Relaxed structures from a DFT study of interstitial H in amorphous Ga-Zn oxide (Ga:Zn = 2:1)

They can include metastable forms and reference structures, such as a clean host or a free molecule. Learned potentials proposed many of the starting structures, and made any amorphous part.

A periodic cell (Ga48HO96Zn24, charge -1), relaxed in r2SCAN:
169
Lattice="12.7882 0 0 0 12.7882 0 0 0 12.7882" pbc="T T T"
Ga 2.332 7.724 0.111
O 8.518 10.593 0.078
O 6.028 5.713 0.244
O 8.899 6.394 0.166
O 12.516 1.583 0.26
Zn 5.067 9.161 0.421
O 4.056 0.646 0.475
Ga 4.949 2.262 0.495
O 1.008 6.449 0.624
Zn 7.16 7.223 0.597
O 11.15 11.919 0.663
O 6.781 2.162 0.758
Ga 0.034 12.679 0.958
Ga 11.746 3.131 1.091
O 3.932 7.689 1.138
Zn 2.09 4.821 1.198
O 1.493 9.085 1.198
O 10.941 9.026 1.277
O 8.028 -0.001 1.464
O 5.78 10.725 1.474
H 1.228 2.589 1.649
Zn 12.608 8.144 1.641
Ga 7.574 10.97 1.621
Ga 4.526 12.092 1.628
Zn 9.956 0.267 1.664
Ga 9.602 5.816 1.722
Zn 6.357 4.645 1.808
O 10.356 2.122 1.903
O 0.805 3.421 1.914
O 4.709 3.478 1.868
O 10.934 4.58 1.918
O 8.244 4.666 2.305
Ga 7.025 1.263 2.384
O 7.602 7.926 2.356
Zn 9.468 8.799 2.635
O 3.171 11.463 2.683
O 5.438 0.478 2.795
O 2.715 5.601 2.84
Ga 4.091 6.896 2.789
Zn 2.517 9.536 2.753
O 0.411 12.66 2.775
Ga 9.402 3.35 2.889
O 5.615 6.002 3.128
O 10.027 6.944 3.105
O 8.43 10.383 3.131
O 0.266 7.384 3.48
O 10.238 12.485 3.53
O 7.954 2.262 3.592
Ga 4.037 3.644 3.587
O 2.676 2.25 3.7
O 3.79 8.485 3.678
Ga 6.94 7.094 3.828
Ga 1.845 12.009 3.817
Zn 0.939 3.084 4.034
Ga 11.882 0.119 4.104
O 1.318 10.252 4.137
Ga 1.488 6.136 4.168
Ga 11.386 7.34 4.257
O 10.94 9.168 4.375
O 12.251 1.873 4.454
Ga 8.949 11.53 4.46
Zn 5.539 12.445 4.495
O 9.875 3.682 4.715
O 7.499 12.675 4.722
O 0.379 4.782 4.754
Ga 12.547 9.986 5.001
O 7.781 6.012 5.076
Ga 4.622 8.987 5.213
Ga 8.182 1.493 5.276
O 6.059 7.864 5.305
O 5.21 10.754 5.266
O 1.964 0.14 5.424
Ga 3.071 1.655 5.447
O 2.762 6.437 5.431
Ga 9.369 5.304 5.461
O 12.303 11.785 5.518
Ga 11.006 2.468 5.625
O 4.826 1.095 5.689
O 10.995 6.205 5.662
Zn 3.733 4.692 5.755
O 9.815 1.126 6.036
O 9.46 11.067 6.142
O 2.586 3.148 6.359
O 12.396 8.838 6.43
Ga 12.381 5.123 6.475
Zn 6.443 6.3 6.535
Zn 10.354 9.347 6.471
O 7.385 2.419 6.705
O 3.611 8.914 6.767
O 11.81 3.382 6.951
Ga 5.58 11.148 7.022
Ga 0.775 12.642 6.977
O 5.054 5.086 7.133
Zn 2.254 7.188 7.128
Ga 5.874 1.407 7.176
O 8.986 5.029 7.285
Ga 10.346 12.307 7.335
O 9.301 8.007 7.432
O 11.931 0.67 7.503
O 1.141 5.508 7.459
O 6.614 12.534 7.581
O 6.267 9.637 7.745
O 3.916 11.615 7.715
O 1.143 10.992 7.77
Ga 8.398 3.426 7.983
Ga 2.782 10.117 7.95
O 1.919 0.967 8.072
Zn 1.954 2.96 8.138
Ga 12.693 9.544 8.106
O 11.086 10.69 8.112
Ga 7.764 8.696 8.2
O 11.523 5.749 8.281
Ga 9.87 6.426 8.293
Zn 4.971 8.245 8.277
O 6.719 7.15 8.38
O 1.54 8.582 8.52
O 4.791 1.726 8.605
Ga 11.728 2.234 8.576
Ga 3.52 0.352 8.719
O 3.535 6.939 8.699
O 9.843 2.6 8.838
Ga 4.315 5.258 8.793
O 9.299 12.603 8.87
Ga 0.318 5.244 9.076
O 7.215 3.775 9.283
O 11.563 8.58 9.317
Zn 7.405 11.996 9.312
O 0.284 3.382 9.357
O 3.041 4.048 9.352
O 8.422 9.93 9.452
O 3.802 9.555 9.554
Zn 7.159 5.681 9.75
Ga 10.311 9.94 9.705
O 9.016 6.338 9.943
Ga 9.177 1.292 9.976
Ga 2.659 8.037 10.018
Zn 6.03 2.447 10.052
O 11.907 1.284 10.248
O 5.332 5.416 10.317
O 7.341 1.031 10.402
O 3.592 12.402 10.382
O 0.877 6.179 10.504
Zn 12.607 8.031 10.743
O 6.371 11.001 10.697
Ga 4.536 10.847 10.753
Ga 3.186 3.46 11.07
O 11.069 10.856 11.115
Ga 0.146 2.397 11.27
O 1.958 2.154 11.386
O 1.462 8.761 11.371
O 9.508 8.852 11.402
Ga 7.686 9.734 11.357
Zn 11.149 12.733 11.445
O 4.798 2.696 11.503
Ga 9.726 7.045 11.496
O 3.521 7.31 11.494
O 9.619 1.107 11.745
Zn 2.691 0.419 11.898
O 11.492 6.933 11.927
Ga 4.617 5.896 11.957
Ga 0.001 5.667 12.067
O 6.529 8.515 12.084
O 12.266 3.937 12.166
Zn 7.814 1.015 12.367
O 3.154 4.736 12.399
O 3.821 10.442 12.404
Zn 1.858 10.356 12.457
O 1.242 12.097 12.551
Ga 10.389 10.171 12.736

A periodic cell (Ga48HO96Zn24, charge -1), relaxed in HSE06:
169
Lattice="12.7882 0 0 0 12.7882 0 0 0 12.7882" pbc="T T T"
Ga 2.328 7.719 0.109
O 8.515 10.599 0.079
O 8.901 6.388 0.162
O 12.523 1.584 0.262
O 6.016 5.725 0.251
Zn 5.064 9.175 0.417
O 4.057 0.648 0.487
Ga 4.953 2.259 0.493
O 1.01 6.441 0.604
Zn 7.167 7.224 0.594
O 11.159 11.93 0.66
O 6.78 2.153 0.752
Ga 0.04 12.683 0.962
Ga 11.738 3.127 1.084
O 3.924 7.708 1.141
Zn 2.087 4.83 1.202
O 1.497 9.082 1.194
O 10.943 9.049 1.276
O 8.034 0.003 1.464
O 5.777 10.747 1.47
H 1.209 2.593 1.623
Ga 7.571 10.981 1.618
Zn 9.961 0.262 1.679
Ga 9.591 5.81 1.721
Zn 12.61 8.172 1.657
Ga 4.528 12.11 1.652
Zn 6.347 4.657 1.813
O 10.357 2.12 1.901
O 0.799 3.421 1.903
O 4.723 3.458 1.876
O 10.912 4.565 1.908
O 8.241 4.66 2.306
Ga 7.032 1.267 2.377
O 7.607 7.917 2.364
Zn 9.467 8.802 2.631
O 3.171 11.474 2.696
O 5.456 0.48 2.805
O 2.703 5.631 2.834
Ga 4.086 6.905 2.784
Zn 2.524 9.546 2.753
O 0.41 12.663 2.777
Ga 9.406 3.35 2.882
O 5.608 6.013 3.13
O 10.043 6.949 3.08
O 8.43 10.394 3.124
O 0.256 7.382 3.486
O 10.248 12.479 3.538
O 7.964 2.253 3.587
Ga 4.05 3.616 3.592
O 2.675 2.243 3.706
O 3.788 8.486 3.684
Ga 6.938 7.092 3.83
Ga 1.836 12.008 3.821
Zn 0.932 3.082 4.016
Ga 11.887 0.119 4.109
O 1.301 10.255 4.121
Ga 1.486 6.141 4.168
Ga 11.378 7.333 4.253
O 10.944 9.158 4.387
O 12.247 1.871 4.455
Ga 8.954 11.53 4.46
Zn 5.557 12.451 4.51
O 9.871 3.681 4.709
O 7.513 12.675 4.732
O 0.385 4.782 4.751
Ga 12.544 9.985 5.002
O 7.789 6.019 5.075
Ga 4.628 8.988 5.212
Ga 8.19 1.495 5.272
O 6.059 7.863 5.301
O 5.214 10.753 5.271
O 1.962 0.138 5.425
O 2.743 6.438 5.439
Ga 3.065 1.654 5.45
Ga 9.364 5.295 5.463
O 12.317 11.784 5.511
Ga 11.004 2.471 5.619
O 10.991 6.191 5.649
O 4.819 1.095 5.692
Zn 3.722 4.696 5.763
O 9.818 1.133 6.033
O 9.479 11.072 6.135
O 2.588 3.142 6.364
O 12.396 8.856 6.439
Ga 12.378 5.117 6.465
Zn 6.443 6.301 6.533
Zn 10.357 9.346 6.483
O 7.385 2.406 6.704
O 3.624 8.919 6.769
O 11.802 3.381 6.945
Ga 5.577 11.133 7.027
Ga 0.779 12.641 6.981
O 5.047 5.097 7.14
Zn 2.248 7.183 7.141
Ga 5.873 1.396 7.17
O 8.977 5.02 7.283
Ga 10.347 12.306 7.339
O 9.301 8.002 7.444
O 11.933 0.666 7.502
O 1.118 5.513 7.461
O 6.601 12.525 7.578
O 6.28 9.633 7.743
O 3.918 11.606 7.722
O 1.149 10.995 7.775
Ga 2.783 10.111 7.949
Ga 8.393 3.417 7.98
O 1.928 0.96 8.07
Zn 1.963 2.953 8.145
Ga 12.699 9.558 8.111
O 11.084 10.695 8.117
Ga 7.767 8.69 8.211
O 11.507 5.747 8.275
Ga 9.855 6.414 8.294
Zn 4.974 8.248 8.276
O 6.721 7.15 8.382
O 1.549 8.594 8.524
O 4.798 1.709 8.6
Ga 11.724 2.229 8.573
Ga 3.524 0.343 8.717
O 3.534 6.942 8.707
O 9.839 2.593 8.829
Ga 4.311 5.263 8.798
O 9.296 12.607 8.865
Ga 0.292 5.233 9.067
O 0.277 3.377 9.346
O 7.218 3.767 9.281
O 11.582 8.609 9.328
Zn 7.403 12.003 9.308
O 3.054 4.04 9.357
O 3.811 9.557 9.55
O 8.43 9.913 9.463
Zn 7.159 5.671 9.748
Ga 10.316 9.946 9.708
O 9.016 6.34 9.946
Ga 9.175 1.293 9.969
Ga 2.676 8.052 10.022
Zn 6.027 2.438 10.05
O 11.911 1.288 10.246
O 5.329 5.416 10.318
O 7.347 1.031 10.4
O 3.599 12.404 10.38
O 0.851 6.155 10.498
Zn 12.619 8.004 10.732
Ga 4.542 10.851 10.746
O 6.375 10.994 10.687
Ga 3.187 3.459 11.074
O 11.046 10.869 11.119
Ga 0.146 2.395 11.27
O 1.956 2.158 11.383
O 1.469 8.751 11.369
O 9.506 8.852 11.416
Ga 7.69 9.738 11.36
O 4.795 2.69 11.505
Ga 9.724 7.048 11.498
O 3.514 7.296 11.496
Zn 11.148 12.745 11.452
O 9.622 1.127 11.731
Zn 2.695 0.42 11.899
O 11.486 6.926 11.918
Ga 4.614 5.889 11.955
Ga 12.776 5.66 12.065
O 6.537 8.529 12.097
O 12.261 3.931 12.165
Zn 7.827 1.026 12.363
O 3.165 4.724 12.407
O 3.82 10.433 12.38
Zn 1.86 10.353 12.451
O 1.249 12.096 12.562
Ga 10.382 10.181 12.735
